Relaxed point defects in SeAl2O6 (P42/mnm)

Each is one defect in a periodic cell, named by the atoms that it adds and removes. Nearby atoms may have rearranged, and its site needn't be the most stable one. Unless it was free, the lattice is the bulk crystal's, which may come from another functional.

One O vacancy (Al20O59Se10, charge +2), loosely relaxed in r2SCAN+rVV10:
89
Lattice="0 4.3411 8.4335 8.6821 -4.3411 0 4.3411 8.6821 0" pbc="T T T"
O 3.075 -1.292 0.005
Se 4.322 0.018 0.002
O 5.596 1.298 -0.001
O 5.618 5.663 0.005
O 9.49 -0.948 1.326
O 3.41 0.836 1.331
O 9.51 3.484 1.346
O 12.242 5.188 1.292
O 5.195 7.922 1.292
Al 6.461 -2.145 1.385
O 5.14 -0.792 1.361
O 7.868 0.795 1.356
Al 10.781 2.092 1.406
Al 6.518 2.156 1.395
O 5.169 3.515 1.352
O 7.853 5.149 1.35
O 3.505 5.155 1.351
Al 6.561 6.504 1.395
Al 2.33 2.339 1.518
O 7.333 -1.349 2.841
Al 4.32 0.013 2.838
Al 8.666 -0.038 2.832
Al 8.679 4.331 2.817
Al 4.394 4.381 2.84
O 5.682 5.72 2.843
O 10.032 5.668 2.844
O 3.003 7.342 2.803
Al 4.373 8.716 2.826
O 5.662 1.344 2.859
O 10.019 1.296 2.861
O 1.384 1.391 2.852
O 7.342 2.982 2.858
O 7.351 7.35 2.856
O 3.056 3.066 2.951
O 3.452 0.899 4.238
O 7.793 0.875 4.22
Se 6.507 2.167 4.218
Se 10.866 2.18 4.172
O 9.569 3.433 4.191
O 0.89 3.457 4.235
O 5.252 3.477 4.233
O 7.782 5.214 4.209
O 3.474 5.267 4.213
O 12.168 5.259 4.193
Se 6.523 6.522 4.219
Se 10.854 6.511 4.204
O 5.261 7.835 4.198
O 9.57 7.786 4.215
Se 2.185 2.189 4.26
O 10.019 5.632 5.542
O 3.048 7.413 5.481
Al 8.701 0.032 5.598
O 5.682 1.333 5.584
O 10.067 1.377 5.58
O 2.999 3.027 5.602
O 7.349 2.972 5.584
Al 8.668 4.299 5.589
Al 4.329 4.366 5.605
O 5.665 5.706 5.576
O 7.352 7.334 5.576
O 11.678 7.331 5.594
Al 4.382 8.723 5.588
Al 8.693 8.669 5.613
O 5.684 10.054 5.607
Al 2.325 6.675 6.912
Al 6.463 2.198 7.04
Al 10.781 6.432 6.995
Al 6.522 6.502 7.038
O 7.899 0.846 7.133
O 9.488 3.391 7.101
O 0.853 3.579 7.135
O 5.142 3.551 7.074
O 7.867 5.134 7.067
O 3.411 5.179 7.107
O 9.513 7.826 7.081
O 5.171 7.859 7.079
O 3.508 9.5 7.076
O 7.855 9.49 7.082
Al 6.56 10.845 7.06
O 7.353 3.06 8.43
Se 8.656 4.297 8.429
O 9.96 5.548 8.423
O 11.655 7.293 8.424
O 3.029 7.379 8.43
O 7.397 7.372 8.433
Se 12.825 8.49 8.429
Se 4.376 8.709 8.431
Se 8.676 8.655 8.432
O 9.969 9.951 8.43

One Al vacancy (Al19O60Se10, charge -3), loosely relaxed in r2SCAN+rVV10:
89
Lattice="0 4.3411 8.4335 8.6821 -4.3411 0 4.3411 8.6821 0" pbc="T T T"
Se 4.347 -0.019 0.001
Se 8.684 0.004 0.007
O 9.963 1.288 0.014
O 11.716 3.04 0.002
Se 8.671 4.358 0.002
O 9.939 5.646 -0.001
Se 4.347 8.686 0.107
O 5.175 3.509 1.338
O 3.52 5.172 1.334
O 12.172 5.199 1.281
O 5.201 7.827 1.277
Al 6.558 -2.21 1.409
O 5.19 -0.833 1.354
O 9.505 -0.83 1.357
O 3.526 0.818 1.357
O 7.845 0.834 1.361
Al 2.153 2.144 1.411
Al 6.507 2.174 1.388
Al 10.877 2.199 1.418
O 9.494 3.522 1.361
O 7.829 5.173 1.352
Al 6.464 6.547 1.393
Al 4.339 -0.026 2.834
Al 8.676 -0.015 2.84
O 9.987 1.314 2.849
O 3.037 3.029 2.841
Al 4.345 4.358 2.81
Al 8.685 4.367 2.836
O 5.697 5.65 2.846
O 7.369 7.315 2.848
O 7.325 -1.309 2.86
O 5.686 1.338 2.854
O 1.372 1.374 2.892
O 7.339 3.003 2.854
O 9.995 5.708 2.857
O 2.968 7.313 2.898
O 3.487 0.877 4.222
O 7.793 0.901 4.227
Se 2.155 2.154 4.18
Se 6.514 2.17 4.22
Se 10.867 2.189 4.186
O 5.232 3.443 4.21
O 0.879 3.481 4.237
O 9.535 3.468 4.229
O 3.466 5.201 4.225
O 7.783 5.221 4.219
Se 6.479 6.537 4.217
Se 10.883 6.489 4.235
O 5.291 7.727 4.248
O 9.577 7.806 4.221
O 12.067 5.294 4.257
Al 4.339 8.68 5.463
Al 8.685 0.005 5.646
O 5.681 1.344 5.582
O 10.026 1.354 5.567
O 3.009 2.987 5.564
O 7.335 3.01 5.581
Al 4.344 4.33 5.602
Al 8.679 4.365 5.608
O 5.71 5.624 5.601
O 9.97 5.723 5.616
O 3.001 7.341 5.571
O 7.387 7.308 5.603
O 11.649 7.398 5.608
Al 8.681 8.667 5.605
O 5.684 10.016 5.56
Al 2.17 6.51 7.036
Al 6.505 6.511 7.031
O 5.162 7.843 7.04
O 3.509 9.503 7.043
Al 6.481 10.87 7.021
O 7.864 0.845 7.074
Al 6.54 2.148 7.051
O 0.835 3.52 7.068
O 5.181 3.5 7.074
O 9.51 3.52 7.075
O 3.52 5.16 7.074
O 7.849 5.173 7.091
Al 10.861 6.523 7.052
O 9.507 7.867 7.094
O 7.842 9.513 7.068
O 3.085 3.034 8.419
O 7.385 3.085 8.431
O 1.316 5.65 8.428
O 5.627 5.626 8.431
O 3.058 7.394 8.43
O 7.388 7.395 8.43
Se 4.339 8.68 8.393
O 5.639 9.94 8.407

One Al vacancy (Al19O60Se10, charge -2, atomic moments summing to 0.9 μB), loosely relaxed in r2SCAN+rVV10:
89
Lattice="0 4.3411 8.4335 8.6821 -4.3411 0 4.3411 8.6821 0" pbc="T T T"
Se 4.346 -0.015 -0.001
Se 8.684 0.004 0.006
O 1.306 1.305 0.001
O 9.963 1.289 0.014
O 11.722 3.042 0.005
Se 8.672 4.353 0.003
O 9.943 5.642 0.001
Se 4.345 8.685 0.09
O 5.176 3.513 1.338
O 3.516 5.172 1.337
O 12.167 5.19 1.283
O 5.195 7.827 1.28
Al 6.551 -2.201 1.407
O 5.186 -0.832 1.353
O 9.508 -0.83 1.358
O 3.52 0.82 1.357
O 7.844 0.831 1.36
Al 2.157 2.15 1.413
Al 6.507 2.173 1.39
Al 10.873 2.193 1.421
O 9.499 3.52 1.361
O 7.834 5.172 1.353
Al 6.475 6.543 1.392
Al 4.34 -0.021 2.831
Al 8.674 -0.012 2.837
O 3.037 3.026 2.845
Al 4.347 4.356 2.811
Al 8.684 4.361 2.834
O 5.696 5.657 2.848
O 7.325 -1.314 2.861
O 5.683 1.339 2.855
O 9.987 1.316 2.852
O 1.365 1.368 2.894
O 7.341 3.001 2.855
O 9.998 5.705 2.858
O 2.976 7.317 2.902
O 7.367 7.317 2.85
O 3.481 0.879 4.22
O 7.79 0.896 4.226
Se 2.159 2.159 4.183
Se 6.514 2.17 4.219
Se 10.863 2.185 4.19
O 5.234 3.447 4.21
O 0.882 3.478 4.233
O 9.541 3.467 4.227
O 3.462 5.203 4.223
O 7.785 5.221 4.218
O 12.071 5.294 4.249
Se 6.487 6.531 4.22
Se 10.875 6.493 4.233
O 5.295 7.733 4.242
O 9.576 7.805 4.22
Al 4.339 8.68 5.469
Al 8.684 0.008 5.64
O 5.679 1.345 5.58
O 10.025 1.355 5.569
O 3.007 2.987 5.564
O 7.339 3.006 5.579
Al 4.345 4.332 5.603
Al 8.678 4.36 5.61
O 5.706 5.633 5.597
O 9.974 5.717 5.609
O 3.004 7.342 5.568
O 7.384 7.313 5.6
O 11.655 7.39 5.604
Al 8.683 8.671 5.607
O 5.681 10.017 5.557
Al 6.535 2.153 7.049
Al 2.173 6.513 7.036
Al 6.505 6.511 7.034
O 5.165 7.849 7.044
O 3.509 9.506 7.047
Al 6.485 10.867 7.023
O 7.86 0.84 7.075
O 0.834 3.52 7.068
O 5.18 3.503 7.075
O 9.513 3.519 7.077
O 3.515 5.16 7.074
O 7.848 5.171 7.09
Al 10.858 6.516 7.051
O 9.512 7.865 7.094
O 7.844 9.513 7.07
O 3.081 3.038 8.42
O 7.39 3.079 8.431
O 5.623 5.628 8.432
O 3.059 7.393 8.43
O 7.392 7.395 8.432
Se 4.338 8.679 8.397
O 5.635 9.947 8.411

One Se vacancy (Al20O60Se9, charge -6), loosely relaxed in r2SCAN+rVV10:
89
Lattice="0 4.3411 8.4335 8.6821 -4.3411 0 4.3411 8.6821 0" pbc="T T T"
O 7.358 -1.229 0.01
Se 8.668 -0.025 0.016
O 9.923 1.245 0.007
O 5.637 1.289 0
O 11.596 2.942 0.005
O 7.385 3.053 0
Se 8.684 4.366 0.003
O 9.9 5.655 0.005
Al 6.568 -2.222 1.42
O 5.199 -0.84 1.364
O 9.493 -0.82 1.412
O 3.567 0.825 1.372
O 7.82 0.838 1.403
Al 2.122 2.126 1.352
Al 6.514 2.173 1.398
Al 10.897 2.212 1.362
O 5.205 3.504 1.38
O 9.457 3.517 1.385
O 3.528 5.162 1.396
O 7.82 5.185 1.363
Al 6.445 6.573 1.394
O 12.074 5.278 1.549
O 5.268 7.741 1.545
Al 4.337 8.687 2.576
Al 4.364 -0.026 2.832
O 10.013 1.347 2.845
O 3.015 2.99 2.821
Al 4.35 4.322 2.813
Al 8.662 4.373 2.838
O 7.274 -1.252 2.922
Al 8.672 0.011 2.865
O 1.361 1.336 2.866
O 5.683 1.34 2.855
O 7.339 3.019 2.856
O 5.75 5.593 2.901
O 9.932 5.75 2.918
O 2.978 7.338 2.89
O 7.424 7.278 2.897
O 3.463 0.856 4.177
O 7.803 0.928 4.221
Se 2.157 2.174 4.189
Se 6.525 2.164 4.225
O 5.224 3.449 4.189
O 0.892 3.458 4.203
O 9.54 3.485 4.224
O 3.481 5.197 4.21
O 7.797 5.234 4.244
O 12.13 5.225 4.229
Se 2.17 6.513 4.217
Se 6.497 6.52 4.211
Se 10.864 6.508 4.245
O 5.219 7.754 4.213
O 9.559 7.828 4.257
O 10.044 1.345 5.544
O 5.597 1.405 5.538
O 3.089 2.933 5.515
O 7.272 3.091 5.534
O 5.747 9.936 5.512
Al 4.359 4.31 5.596
Al 8.672 4.361 5.621
O 5.683 5.663 5.578
O 10.007 5.693 5.614
O 3.009 7.337 5.589
O 7.34 7.343 5.579
O 11.662 7.347 5.567
Al 4.351 8.672 5.569
Al 8.658 8.709 5.602
Al 8.683 -0.003 5.857
O 7.753 0.943 6.89
O 0.947 3.406 6.883
Al 6.576 2.11 7.04
O 9.493 3.52 7.037
O 3.564 5.167 7.048
Al 6.508 6.51 7.036
O 5.202 7.845 7.031
O 3.529 9.503 7.022
Al 6.452 10.906 7.014
O 5.201 3.498 7.071
O 7.816 5.179 7.054
Al 2.124 6.471 7.072
Al 10.9 6.556 7.081
O 9.455 7.859 7.061
O 7.822 9.524 7.07
O 3.121 3.028 8.429
Se 4.338 4.317 8.429
O 1.426 5.741 8.428
O 3.099 7.438 8.427
Se 4.354 8.708 8.417
O 5.663 9.913 8.424

One Se vacancy (Al20O60Se9, charge -5, atomic moments summing to 0.9 μB), loosely relaxed in r2SCAN+rVV10:
89
Lattice="0 4.3411 8.4335 8.6821 -4.3411 0 4.3411 8.6821 0" pbc="T T T"
O 7.359 -1.238 0.008
Se 8.673 -0.029 0.015
O 9.92 1.247 0.006
O 5.634 1.287 0
O 11.606 2.953 0.014
O 7.388 3.055 0
Se 8.688 4.36 0.003
O 9.91 5.654 0.006
Al 2.121 2.126 1.344
Al 6.556 -2.216 1.41
O 5.196 -0.837 1.363
O 9.498 -0.821 1.41
O 3.565 0.83 1.374
O 7.822 0.835 1.397
Al 6.514 2.172 1.395
Al 10.889 2.205 1.359
O 5.203 3.506 1.376
O 9.455 3.512 1.387
O 3.523 5.161 1.397
O 7.824 5.18 1.362
Al 6.455 6.559 1.387
O 12.095 5.266 1.53
O 5.258 7.759 1.526
Al 4.335 8.684 2.624
Al 4.362 -0.02 2.83
O 10.015 1.349 2.848
O 3.008 2.986 2.827
Al 4.345 4.322 2.812
Al 8.663 4.367 2.838
O 7.29 -1.275 2.905
Al 8.675 0.01 2.859
O 1.356 1.337 2.866
O 5.687 1.34 2.86
O 7.338 3.012 2.862
O 5.736 5.607 2.891
O 9.948 5.738 2.908
O 2.976 7.335 2.886
O 7.404 7.294 2.881
O 3.463 0.862 4.185
O 7.803 0.917 4.228
Se 2.158 2.171 4.194
Se 6.522 2.165 4.229
Se 10.852 2.171 4.218
O 5.223 3.448 4.193
O 0.891 3.461 4.214
O 9.545 3.481 4.224
O 3.476 5.202 4.21
O 7.799 5.235 4.241
O 12.131 5.222 4.219
Se 6.499 6.518 4.205
Se 10.864 6.512 4.24
O 5.219 7.766 4.205
O 9.559 7.821 4.249
O 10.045 1.348 5.548
O 3.073 2.945 5.526
O 7.286 3.076 5.543
O 5.732 9.957 5.529
O 5.617 1.389 5.552
Al 4.358 4.316 5.596
Al 8.677 4.361 5.622
O 5.684 5.671 5.572
O 10.014 5.696 5.607
O 3.007 7.335 5.586
O 7.335 7.343 5.575
O 11.666 7.346 5.568
Al 4.347 8.673 5.575
Al 8.659 8.703 5.604
Al 8.686 0 5.809
O 7.762 0.924 6.905
O 0.927 3.416 6.902
Al 6.567 2.124 7.047
O 9.498 3.522 7.038
O 3.566 5.171 7.047
Al 6.508 6.511 7.039
O 5.2 7.848 7.037
O 3.524 9.504 7.024
Al 6.465 10.9 7.024
O 5.198 3.503 7.071
O 7.818 5.177 7.059
Al 2.132 6.478 7.075
Al 10.901 6.557 7.09
O 9.457 7.852 7.06
O 7.825 9.52 7.071
O 3.112 3.03 8.428
Se 4.334 4.323 8.43
O 1.416 5.73 8.42
O 3.101 7.436 8.428
Se 4.348 8.712 8.419
O 5.662 9.921 8.426

One interstitial O atom (Al20O61Se10, charge -2), loosely relaxed in r2SCAN+rVV10:
91
Lattice="0 4.3411 8.4335 8.6821 -4.3411 0 4.3411 8.6821 0" pbc="T T T"
O 9.92 1.267 0.004
O 7.41 3.061 0.006
Se 4.358 4.386 0.007
O 5.637 5.688 -0.001
O 5.891 8.204 1.17
O 3.566 0.854 1.332
Al 6.552 -2.186 1.422
O 5.217 -0.814 1.357
O 9.515 -0.816 1.372
O 7.823 0.82 1.361
Al 2.164 2.169 1.358
Al 6.521 2.182 1.39
Al 10.855 2.195 1.371
O 9.489 3.521 1.373
O 5.208 3.551 1.358
O 3.507 5.17 1.38
O 7.86 5.177 1.359
Al 6.543 6.502 1.417
O 12.183 5.281 1.542
O 4.845 7.398 1.838
Al 4.351 0.002 2.812
Al 8.68 0.012 2.811
O 10.014 1.342 2.848
O 3.019 3.001 2.833
Al 4.354 4.345 2.825
Al 8.677 4.358 2.842
O 7.305 -1.281 2.902
O 1.355 1.349 2.874
O 5.683 1.355 2.851
O 7.338 3.018 2.856
O 11.578 3.052 2.913
O 5.81 5.541 2.929
O 9.995 5.716 2.897
O 7.389 7.307 2.898
Al 4.272 8.734 2.882
O 3.466 0.881 4.195
O 7.806 0.916 4.195
Se 2.186 2.178 4.195
Se 6.51 2.183 4.211
Se 10.829 2.184 4.213
O 5.214 3.441 4.212
O 0.897 3.468 4.18
O 9.531 3.461 4.237
O 3.48 5.252 4.2
Se 6.523 6.507 4.234
Se 10.842 6.543 4.238
O 9.559 7.823 4.228
O 7.832 5.243 4.254
O 12.139 5.265 4.276
O 5.234 7.799 4.272
O 3.056 2.991 5.529
O 7.318 3.035 5.549
Al 8.694 0.004 5.572
O 5.662 1.36 5.557
O 10.05 1.36 5.552
Al 4.359 4.355 5.594
Al 8.674 4.36 5.616
O 5.694 5.686 5.59
O 10.014 5.7 5.586
O 7.352 7.346 5.589
O 3.012 7.367 5.565
O 11.663 7.368 5.573
Al 4.368 8.698 5.628
Al 8.668 8.699 5.602
O 5.723 10.019 5.555
O 7.832 0.894 6.915
O 0.926 3.527 6.88
Al 6.532 2.167 7.021
O 5.252 3.557 7.045
O 9.528 3.562 7.039
Al 6.524 6.527 7.049
Al 2.214 6.574 7.021
Al 6.518 10.908 7.011
O 3.539 5.176 7.059
O 7.827 5.169 7.073
Al 10.835 6.511 7.053
O 5.211 7.892 7.086
O 9.48 7.856 7.059
O 3.523 9.522 7.067
O 7.838 9.505 7.07
Se 8.715 0.087 8.326
O 3.257 2.959 8.35
O 1.327 5.838 8.345
O 7.411 3.048 8.425
Se 4.381 4.334 8.411
Se 8.678 4.333 8.43
O 5.638 5.654 8.429
O 11.593 7.318 8.401
O 3.11 7.445 8.428
Se 8.696 8.693 8.43
O 9.985 9.971 8.428

One interstitial O atom (Al20O61Se10, charge -1, atomic moments summing to 0.9 μB), loosely relaxed in r2SCAN+rVV10:
91
Lattice="0 4.3411 8.4335 8.6821 -4.3411 0 4.3411 8.6821 0" pbc="T T T"
O 5.63 1.311 0
O 9.955 1.293 0.005
O 7.416 3.064 0.005
Se 4.355 4.374 0.012
O 5.635 5.68 0.001
O 5.698 8.209 1.055
O 3.531 0.839 1.336
Al 6.55 -2.18 1.407
O 5.211 -0.811 1.358
O 9.523 -0.808 1.36
O 7.841 0.83 1.352
Al 2.166 2.179 1.364
Al 6.522 2.183 1.39
Al 10.874 2.2 1.385
O 5.202 3.546 1.358
O 9.516 3.525 1.362
O 3.507 5.166 1.381
O 7.872 5.168 1.36
Al 6.542 6.464 1.423
O 12.212 5.221 1.476
O 4.882 7.344 1.875
Al 4.346 0.004 2.813
Al 8.686 0.015 2.805
O 5.683 1.354 2.849
O 3.01 2.998 2.84
Al 4.349 4.337 2.834
Al 8.689 4.351 2.84
O 7.332 -1.308 2.88
O 1.353 1.333 2.864
O 10.021 1.345 2.851
O 7.336 3.023 2.857
O 11.582 3.057 2.92
O 5.818 5.518 2.944
O 10.026 5.696 2.879
O 7.349 7.336 2.868
Al 4.292 8.711 2.902
O 3.463 0.885 4.205
O 7.804 0.914 4.187
Se 2.182 2.172 4.202
Se 6.505 2.187 4.208
Se 10.829 2.185 4.218
O 5.198 3.428 4.22
O 0.897 3.463 4.179
O 9.532 3.457 4.24
O 3.479 5.257 4.205
O 7.856 5.268 4.245
Se 6.527 6.502 4.238
Se 10.85 6.537 4.229
O 9.562 7.812 4.215
O 12.149 5.264 4.266
O 5.233 7.791 4.286
Al 8.692 0.01 5.547
O 3.028 3.004 5.545
O 7.315 3.045 5.549
O 5.671 1.356 5.557
O 10.044 1.356 5.558
Al 4.351 4.359 5.6
Al 8.682 4.367 5.614
O 5.706 5.676 5.595
O 10.033 5.702 5.585
O 3.006 7.369 5.568
O 7.355 7.35 5.588
O 11.676 7.371 5.566
Al 4.363 8.696 5.635
Al 8.681 8.695 5.604
O 5.708 10.032 5.568
O 7.82 0.904 6.914
O 0.88 3.558 6.933
Al 6.509 2.199 7.018
O 9.536 3.569 7.048
Al 2.214 6.575 7.018
Al 6.516 10.903 7.026
O 5.223 3.552 7.055
O 3.522 5.174 7.069
O 7.842 5.179 7.079
Al 6.523 6.528 7.051
Al 10.863 6.524 7.051
O 5.203 7.886 7.093
O 9.514 7.863 7.068
O 3.526 9.526 7.078
O 7.851 9.509 7.073
Se 8.689 0.13 8.299
O 1.297 5.816 8.34
O 3.211 2.974 8.386
O 7.424 3.047 8.424
Se 4.368 4.338 8.422
Se 8.693 4.352 8.426
O 3.1 7.432 8.431
O 11.699 7.36 8.416
Se 8.702 8.692 8.429
O 9.996 9.975 8.428

One interstitial Al atom (Al21O60Se10, charge +3), loosely relaxed in r2SCAN+rVV10:
91
Lattice="0 4.3411 8.4335 8.6821 -4.3411 0 4.3411 8.6821 0" pbc="T T T"
O 2.931 -1.163 0.134
O 1.409 1.157 0.132
O 5.197 -0.806 1.327
O 9.431 -0.801 1.349
O 7.841 0.864 1.329
O 5.169 3.516 1.339
O 9.529 3.478 1.336
O 12.17 5.146 1.326
O 3.511 5.163 1.339
Al 6.515 -2.171 1.377
O 3.638 0.952 1.372
Al 10.805 2.112 1.395
Al 6.562 2.23 1.39
Al 2.147 2.489 1.395
O 7.938 5.145 1.352
Al 6.535 6.189 1.39
O 5.046 7.727 1.37
Al 2.172 -0.002 1.453
O 1.409 1.234 2.707
O 7.277 7.448 2.707
O 7.319 -1.328 2.847
Al 8.631 0.023 2.816
O 5.744 1.367 2.848
Al 4.343 4.341 2.826
Al 8.736 4.319 2.825
O 10.049 5.668 2.847
Al 4.175 8.645 2.849
Al 4.51 0.037 2.85
O 10.014 1.293 2.875
O 2.986 3.037 2.884
O 7.356 3.043 2.868
O 5.695 5.648 2.876
O 2.941 7.314 2.854
O 3.489 0.909 4.181
O 7.812 0.901 4.221
Se 2.2 2.166 4.239
Se 6.534 2.2 4.217
O 0.864 3.369 4.174
O 5.218 3.446 4.209
O 9.554 3.425 4.225
O 3.466 5.238 4.21
O 12.16 5.25 4.214
O 7.818 5.31 4.175
Se 2.152 6.481 4.227
Se 6.488 6.52 4.228
Se 10.852 6.511 4.209
O 5.201 7.79 4.175
O 9.55 7.775 4.215
O 10.03 5.656 5.545
O 7.32 7.403 5.534
Al 8.684 -0.027 5.571
O 5.701 1.348 5.558
O 10.041 1.284 5.592
O 2.985 3.018 5.587
O 7.334 3.033 5.568
Al 4.343 4.349 5.577
Al 8.688 4.339 5.594
O 5.693 5.692 5.568
O 2.985 7.33 5.568
O 11.668 7.341 5.562
Al 4.334 8.669 5.6
Al 8.692 8.715 5.604
O 5.715 9.988 5.558
Al 6.519 2.173 7.022
O 7.858 5.195 7.039
Al 2.172 6.498 7.041
Al 10.821 6.469 7.006
Al 6.549 6.562 7.011
O 9.509 7.841 7.043
O 7.87 0.853 7.059
O 0.783 3.485 7.085
O 5.16 3.485 7.061
O 9.477 3.463 7.092
O 3.56 5.182 7.09
O 5.155 7.834 7.064
O 3.529 9.526 7.061
O 7.895 9.57 7.096
Al 6.509 10.858 7.05
O 7.371 3.076 8.418
Se 4.502 4.402 8.379
Se 8.641 4.365 8.4
O 5.697 5.649 8.407
O 9.961 5.593 8.409
O 3.041 7.428 8.403
O 7.406 7.439 8.409
O 11.671 7.374 8.407
Se 12.869 8.62 8.377
Se 4.338 8.68 8.402
Se 8.733 8.663 8.409
O 5.642 9.928 8.402
O 10 9.951 8.419

One interstitial Al atom (Al21O60Se10, charge +2, atomic moments summing to 0.9 μB), loosely relaxed in r2SCAN+rVV10:
91
Lattice="0 4.3411 8.4335 8.6821 -4.3411 0 4.3411 8.6821 0" pbc="T T T"
O 2.852 -1.216 0.143
O 1.479 1.204 0.139
O 7.845 0.855 1.333
O 5.173 3.519 1.342
O 9.525 3.488 1.338
O 3.507 5.161 1.344
Al 6.513 -2.168 1.388
O 5.236 -0.807 1.372
O 9.454 -0.807 1.351
Al 2.174 -0.002 1.41
Al 10.8 2.111 1.398
Al 6.566 2.229 1.389
Al 2.183 2.468 1.395
O 7.916 5.147 1.355
O 12.135 5.147 1.365
Al 6.504 6.209 1.386
O 5.059 7.705 1.446
O 3.618 0.983 1.455
O 1.402 1.242 2.729
O 7.284 7.439 2.728
Al 4.501 0.039 2.845
Al 8.64 0.012 2.815
Al 4.343 4.342 2.825
Al 8.727 4.327 2.824
Al 4.183 8.645 2.848
O 7.33 -1.335 2.859
O 10.011 1.294 2.875
O 5.751 1.368 2.852
O 7.36 3.041 2.864
O 2.977 3.057 2.895
O 5.705 5.632 2.883
O 10.04 5.669 2.858
O 2.932 7.315 2.86
O 3.492 0.91 4.189
O 7.812 0.896 4.212
Se 10.832 2.144 4.231
Se 2.197 2.163 4.236
Se 6.536 2.196 4.214
O 0.859 3.371 4.176
O 5.221 3.444 4.202
O 9.551 3.428 4.22
O 3.469 5.246 4.205
O 12.154 5.244 4.219
O 7.824 5.304 4.18
Se 6.497 6.523 4.218
Se 10.848 6.511 4.209
O 5.2 7.785 4.185
O 9.552 7.781 4.219
O 5.698 1.348 5.549
O 10.024 5.656 5.549
O 7.329 7.402 5.535
Al 8.679 -0.029 5.566
O 10.031 1.291 5.584
O 2.988 3.014 5.582
O 7.344 3.028 5.558
Al 8.691 4.334 5.593
Al 4.346 4.351 5.57
O 5.708 5.695 5.559
O 2.976 7.342 5.564
O 11.659 7.336 5.561
Al 4.333 8.669 5.6
Al 8.691 8.719 5.604
O 5.717 9.981 5.555
O 7.831 0.843 7.021
Al 6.517 2.175 7.014
O 0.77 3.46 7.028
O 5.203 3.497 7.016
O 3.569 5.21 7.025
O 7.863 5.186 7.041
Al 2.189 6.481 7.045
Al 10.813 6.463 7.007
Al 6.556 6.565 7.006
O 9.507 7.849 7.046
O 9.487 3.461 7.09
O 5.162 7.838 7.056
O 3.521 9.522 7.055
O 7.885 9.572 7.093
Al 6.494 10.875 7.055
O 7.384 3.061 8.417
Se 4.536 4.414 8.361
Se 8.648 4.35 8.405
O 9.954 5.59 8.411
O 5.723 5.677 8.405
O 11.647 7.349 8.409
O 3.06 7.437 8.4
O 7.415 7.44 8.408
Se 12.834 8.61 8.362
Se 4.338 8.678 8.399
Se 8.725 8.677 8.412
O 5.618 9.917 8.398
O 9.989 9.965 8.419

One interstitial Se atom (Al20O60Se11, charge +6), loosely relaxed in r2SCAN+rVV10:
91
Lattice="0 4.3411 8.4335 8.6821 -4.3411 0 4.3411 8.6821 0" pbc="T T T"
O 7.423 3.138 0.003
O 5.618 5.594 0
O 2.868 -1.15 0.181
O 1.457 1.139 0.169
O 5.203 -0.742 1.298
O 7.825 0.878 1.328
O 9.544 3.481 1.34
O 12.159 5.093 1.293
Al 6.516 -2.164 1.378
O 9.388 -0.807 1.358
Se 2.165 0.004 1.395
O 3.595 1.005 1.395
Al 10.752 2.068 1.416
Al 6.608 2.286 1.428
Al 2.148 2.608 1.417
O 5.175 3.536 1.356
O 3.487 5.144 1.354
O 7.983 5.167 1.37
Al 6.535 6.083 1.428
O 5.078 7.686 1.398
O 1.394 1.13 2.575
O 7.289 7.574 2.58
O 7.306 -1.32 2.844
Al 8.593 0.038 2.81
O 5.745 1.405 2.847
Al 4.34 4.348 2.841
Al 8.765 4.317 2.834
O 10.058 5.672 2.846
O 2.931 7.282 2.847
Al 4.555 0.077 2.877
O 9.999 1.267 2.9
O 2.977 3.032 2.927
O 7.363 3.079 2.9
O 5.694 5.669 2.924
Al 4.118 8.609 2.871
O 3.476 0.938 4.199
O 7.803 0.909 4.223
Se 10.822 2.127 4.235
Se 6.536 2.221 4.232
O 0.871 3.327 4.17
O 9.561 3.421 4.237
O 5.209 3.462 4.224
O 3.462 5.234 4.222
O 12.178 5.261 4.208
O 7.799 5.364 4.176
Se 10.85 6.517 4.212
O 5.214 7.785 4.183
O 9.529 7.776 4.215
Se 2.253 2.225 4.334
Se 6.431 6.478 4.327
Al 8.674 -0.022 5.546
O 10.022 5.646 5.528
O 7.302 7.424 5.546
O 5.691 1.366 5.558
O 7.333 3.051 5.573
Al 8.696 4.329 5.61
Al 4.334 4.356 5.574
O 1.372 5.61 5.615
O 5.67 5.692 5.642
O 3.003 7.331 5.557
O 11.661 7.339 5.567
Al 4.33 8.684 5.611
Al 8.701 8.724 5.623
O 5.725 9.995 5.576
O 2.98 3.052 5.666
O 7.841 0.86 7.034
Al 6.518 2.182 7.013
O 7.848 5.202 7.044
Al 10.782 6.429 6.99
Al 2.205 6.553 7.014
Al 6.595 6.626 7.047
O 9.467 3.442 7.114
O 0.747 3.491 7.111
O 5.184 3.495 7.05
O 3.583 5.181 7.131
O 9.514 7.848 7.051
O 5.164 7.854 7.076
O 3.523 9.528 7.07
O 7.899 9.6 7.125
Al 6.463 10.815 7.078
Se 4.644 4.459 8.326
Se 12.721 8.581 8.311
O 7.356 3.079 8.419
Se 8.619 4.371 8.403
O 9.945 5.572 8.412
O 5.72 5.727 8.431
O 11.642 7.313 8.414
O 3.051 7.426 8.409
Se 4.33 8.683 8.407
Se 8.757 8.674 8.419
O 10.014 9.963 8.42
